Relaxed crystal structures

NbS2Br2 (C2/m), relaxed in r2SCAN+D4:
{"group": "C2/m", "cell": {"a": 6.617, "b": 11.372, "c": 7.005, "beta": 110.08}, "sites": [["Nb", "4g", 0, 0.1256, 0], ["S", "4i", 0.1407, 0, 0.3088], ["S", "4i", 0.3243, 0, 0.1319], ["Br", "8j", 0.2298, 0.2038, 0.7662]]}

NbSBr2 (C2), relaxed in r2SCAN+D4:
{"group": "C2", "cell": {"a": 12.896, "b": 4.939, "c": 7.039, "beta": 106.42}, "sites": [["Nb", "4c", -0.0003, 0.028, 0.217], ["S", "4c", -0.0006, 0.4654, 0.2402], ["Br", "4c", 0.1654, -0.0446, 0.0867], ["Br", "4c", 0.1422, -0.0543, 0.5728]]}

NbSeBr (R3m), relaxed in r2SCAN+D4:
{"group": "R3m", "cell": {"a": 7.509, "c": 17.69}, "sites": [["Nb", "3a", 0, 0, 0], ["Nb", "9b", 0.1398, 0.8602, 0.8744], ["Se", "3a", 0, 0, 0.7742], ["Se", "9b", 0.1508, 0.8492, 0.6145], ["Br", "3a", 0, 0, 0.2795], ["Br", "9b", 0.1573, 0.8427, 0.1147]]}

NbSeBr (C2/m), relaxed in r2SCAN+D4:
{"group": "C2/m", "cell": {"a": 9.835, "b": 3.353, "c": 9.018, "beta": 89.18}, "sites": [["Nb", "4i", -0.0843, 0, 0.1297], ["Se", "4i", 0.6274, 0, 0.1035], ["Br", "4i", 0.3629, 0, 0.3516]]}

NbSeBr (C2/m), relaxed in r2SCAN+D4:
{"group": "C2/m", "cell": {"a": 13.126, "b": 3.544, "c": 6.244, "beta": 95.33}, "sites": [["Nb", "4i", 0.2567, 0, 0.1843], ["Se", "4i", 0.8894, 0, 0.1201], ["Br", "4i", 0.6403, 0, 0.3923]]}

NbSeBr (R3m), relaxed in r2SCAN+D4:
{"group": "R3m", "cell": {"a": 3.42, "c": 20.162}, "sites": [["Nb", "3a", 0, 0, 0], ["Se", "3a", 0, 0, 0.7492], ["Br", "3a", 0, 0, 0.5782]]}

NbSeBr (R3m), relaxed in r2SCAN+rVV10:
{"group": "R3m", "cell": {"a": 3.414, "c": 19.939}, "sites": [["Nb", "3a", 0, 0, 0], ["Se", "3a", 0, 0, 0.7503], ["Br", "3a", 0, 0, 0.5772]]}

NbAsBr (C2/m), relaxed in r2SCAN+D4:
{"group": "C2/m", "cell": {"a": 9.279, "b": 3.437, "c": 9.289, "beta": 88.15}, "sites": [["Nb", "4i", -0.077, 0, 0.1341], ["As", "4i", 0.6344, 0, 0.0809], ["Br", "4i", 0.3652, 0, 0.3474]]}

NbSBr (R3m), relaxed in r2SCAN+D4:
{"group": "R3m", "cell": {"a": 3.355, "c": 19.382}, "sites": [["Nb", "3a", 0, 0, 0], ["S", "3a", 0, 0, 0.7455], ["Br", "3a", 0, 0, 0.5733]]}

NbSeBr (R3m), relaxed in HSE06+D3:
{"group": "R3m", "cell": {"a": 3.346, "c": 19.193}, "sites": [["Nb", "3a", 0, 0, 0], ["Se", "3a", 0, 0, 0.7535], ["Br", "3a", 0, 0, 0.5747]]}
